Relaxed surfaces of Co3Ge5Si (C2/m)

Miller indices refer to the conventional cell with roughly a = 10.1 Å, b = 8.1 Å, c = 8.5 Å, beta = 120.3°. A slab's termination, or an adsorbate's site, needn't be the most stable one. Unless it was free, the lattice is the bulk crystal's, which may come from another functional.

A (010) slab (18 Co, 30 Ge and 6 Si atoms, net moment 3.9 μB), relaxed in r2SCAN:
54
Lattice="8.464 0 0 -3.3812 8.6639 0 0 0 25.4269" pbc="T T F"
Ge 5.112 1.728 7.329
Ge -0.029 6.936 7.329
Ge 2.541 4.332 7.35
Ge 1.098 1.975 8.466
Ge 3.985 6.689 8.466
Co 3.303 2.652 8.623
Ge 5.382 3.95 8.61
Ge -0.3 4.713 8.61
Co 1.779 6.012 8.623
Co 7.336 2.511 8.709
Co -2.253 6.153 8.709
Co 4.232 0 8.866
Co 0 0 8.987
Si 6.372 0.492 9.021
Si -1.289 8.172 9.021
Ge 2.541 4.332 10.15
Ge 3.652 1.466 10.497
Ge 1.431 7.198 10.497
Ge 7.242 2.903 10.898
Ge -2.159 5.761 10.898
Ge 0 0 11.231
Ge 5.66 0.585 12.713
Co 7.734 1.638 12.713
Co 3.568 1.692 12.713
Ge 1.391 2.357 12.713
Si 4.665 3.601 12.713
Co -1.691 4.332 12.713
Co 2.541 4.332 12.713
Si 0.418 5.062 12.713
Ge 3.691 6.307 12.713
Co -2.651 7.026 12.713
Co 1.515 6.972 12.713
Ge -0.577 8.078 12.713
Ge 0 0 14.195
Ge 7.242 2.903 14.529
Ge -2.159 5.761 14.529
Ge 3.652 1.466 14.93
Ge 1.431 7.198 14.93
Ge 2.541 4.332 15.276
Co 0 0 16.44
Si 6.372 0.492 16.406
Si -1.289 8.172 16.406
Co 4.232 0 16.56
Co 7.336 2.511 16.717
Co -2.253 6.153 16.717
Co 3.303 2.652 16.804
Ge 5.382 3.95 16.817
Ge -0.3 4.713 16.817
Co 1.779 6.012 16.804
Ge 1.098 1.975 16.961
Ge 3.985 6.689 16.961
Ge 5.112 1.728 18.097
Ge 2.541 4.332 18.077
Ge -0.029 6.936 18.097

A (112) slab (24 Co, 40 Ge and 8 Si atoms, net moment 4.5 μB), relaxed in r2SCAN:
72
Lattice="6.4107 0 0 0.1379 16.8144 0 0 0 23.7955" pbc="T T F"
Ge 1.478 9.826 7.246
Ge 1.617 15.275 7.211
Ge 1.514 4.091 7.252
Ge 4.704 4.186 7.262
Ge 4.683 9.824 7.315
Si 4.799 15.362 7.661
Co 6.279 2.835 7.945
Co 6.31 8.482 7.926
Co 3.086 5.451 7.956
Co 3.059 11.119 8.04
Co 6.428 14.044 8.038
Co 3.169 16.66 7.996
Ge 4.449 1.529 8.438
Ge 1.315 6.821 8.405
Ge 4.524 7.103 8.393
Ge 4.577 12.724 8.371
Ge 1.223 1.154 8.49
Si 1.37 12.426 8.59
Ge 0.249 4.012 9.83
Si 3.426 4.347 9.791
Ge 0.292 9.572 9.848
Ge 3.444 9.908 9.902
Ge 0.332 15.264 9.883
Ge 3.399 15.6 9.964
Co 4.916 14.003 10.335
Co 4.843 2.799 10.382
Co 1.732 5.593 10.388
Co 4.925 8.295 10.363
Co 1.683 11.192 10.59
Co 1.516 0.093 10.661
Ge 6.195 12.357 11.175
Si 6.094 1.219 11.279
Ge 2.971 1.805 11.347
Ge 6.246 6.652 11.302
Ge 3.078 7.24 11.324
Ge 3.109 12.905 11.346
Ge 5.037 9.386 12.449
Ge 5.036 15.1 12.449
Ge 4.929 3.951 12.472
Ge 1.761 4.539 12.493
Si 1.913 9.972 12.517
Ge 1.95 15.649 12.62
Co 6.492 11.098 13.134
Co 6.325 -0.001 13.206
Co 3.082 2.895 13.433
Co 6.275 5.598 13.407
Co 3.165 8.392 13.413
Co 3.23 14.002 13.46
Ge 4.746 12.406 13.832
Ge 4.563 1.283 13.894
Ge 1.305 1.619 13.948
Ge 1.403 12.741 13.913
Si 4.582 6.844 14.005
Ge 1.347 7.178 13.965
Si 0.365 15.579 15.206
Ge 0.374 10.037 15.306
Ge 3.483 4.088 15.403
Ge 0.282 4.37 15.391
Ge 3.558 9.662 15.357
Ge 3.569 15.281 15.425
Co 4.948 0.072 15.756
Co 4.921 5.74 15.84
Co 4.977 11.345 15.8
Co 1.717 13.962 15.758
Co 1.698 2.708 15.87
Co 1.728 8.356 15.85
Si 3.346 12.643 16.135
Ge 0.119 1.365 16.55
Ge 3.324 1.367 16.48
Ge 3.303 7.005 16.533
Ge 0.083 7.1 16.543
Ge 0.118 12.731 16.585

A (110) slab (12 Co, 20 Ge and 4 Si atoms, net moment 5.4 μB), relaxed in r2SCAN:
36
Lattice="6.4107 0 0 3.0553 7.7705 0 0 0 25.0073" pbc="T T F"
Ge 7.08 3.509 7.155
Ge 3.856 4.829 7.673
Co 6.106 5.41 7.773
Ge 8.14 6.353 7.97
Co 1.293 1.637 8.054
Ge 5.013 7.319 8.053
Si 5.878 2.007 9.071
Ge 2.99 2.377 9.181
Co 3.014 7.615 9.475
Co 4.713 3.799 9.686
Ge 6.533 5.141 9.952
Si 3.525 5.566 10.262
Ge 4.586 0.378 10.874
Ge 1.395 0.561 11.148
Co 8.08 5.983 11.341
Co 3.164 2.019 11.566
Ge 5.048 3.332 11.902
Ge 1.719 3.764 12.104
Ge 6.288 6.145 12.903
Ge 2.959 6.577 13.105
Co 1.788 0.119 13.442
Co 6.339 3.926 13.666
Ge 3.557 1.577 13.86
Ge 6.776 1.76 14.133
Si 4.482 4.343 14.745
Ge 7.885 4.768 15.055
Co 3.294 6.11 15.322
Co 4.993 2.294 15.532
Ge 5.018 7.532 15.826
Si 5.485 0.131 15.936
Co 3.659 0.501 16.953
Ge 2.994 2.59 16.954
Ge 6.278 3.556 17.037
Co 1.901 4.498 17.235
Ge 4.151 5.079 17.334
Ge 7.338 6.4 17.852

A (021) slab (18 Co, 30 Ge and 6 Si atoms, net moment 11.6 μB), relaxed in r2SCAN with the first 20 atoms held:
54
Lattice="8.3496 0 0 -0.8896 10.0053 0 0 0 24.2476" pbc="T T F"
Ge 3.325 1.419 10.243
Co 6.707 9.056 10.507
Ge 2.607 6.398 10.745
Co -0.178 3.267 11.023
Si -0.436 5.451 10.989
Ge 0.352 0.966 11.2
Ge 4.739 9.763 11.43
Co 0.656 7.25 11.669
Ge 4.923 4.738 11.909
Ge 1.85 3.53 12.139
Co 2.38 1.228 12.315
Si 1.748 9.05 12.35
Ge 7.054 8.103 12.594
Co 2.955 5.445 12.832
Ge 7.226 3.076 13.096
Ge 4.258 1.958 13.371
Co 3.658 9.667 13.418
Ge 3.948 7.372 13.465
Ge 0.979 6.253 13.74
Co 5.251 3.884 14.004
Ge 5.087 1.948 7.235
Ge 4.023 8.438 7.968
Ge 1.484 6.367 8.119
Si 2.218 9.994 8.058
Ge 7.493 0.176 8.276
Co 3.017 2.237 8.252
Ge 7.941 4.52 8.535
Ge 0.719 2.287 8.742
Si 4.135 4.092 8.767
Co 3.755 6.299 8.834
Co 5.313 0.556 9.257
Ge 0.341 8.294 9.418
Co 1.929 4.331 9.57
Ge 5.69 7.099 9.831
Co 5.994 4.812 9.892
Ge 6.236 2.497 9.985
Co 2.573 8.787 10.139
Ge 1.066 1.271 14.151
Si 6.578 0.328 14.258
Co 5.933 8.113 14.627
Ge 6.191 5.806 14.758
Ge 3.28 4.675 15.054
Co 7.462 2.17 15.177
Co -0.12 6.368 15.636
Ge -0.33 8.623 15.75
Ge 3.493 0.633 15.8
Si -0.238 4.196 15.84
Ge 3.933 8.59 15.898
Ge 5.228 2.492 15.993
Co 1.239 0.665 16.239
Ge 1.999 7.06 16.404
Co 1.708 4.851 16.66
Ge 7.263 0.394 16.895
Ge 1.376 2.674 17.066
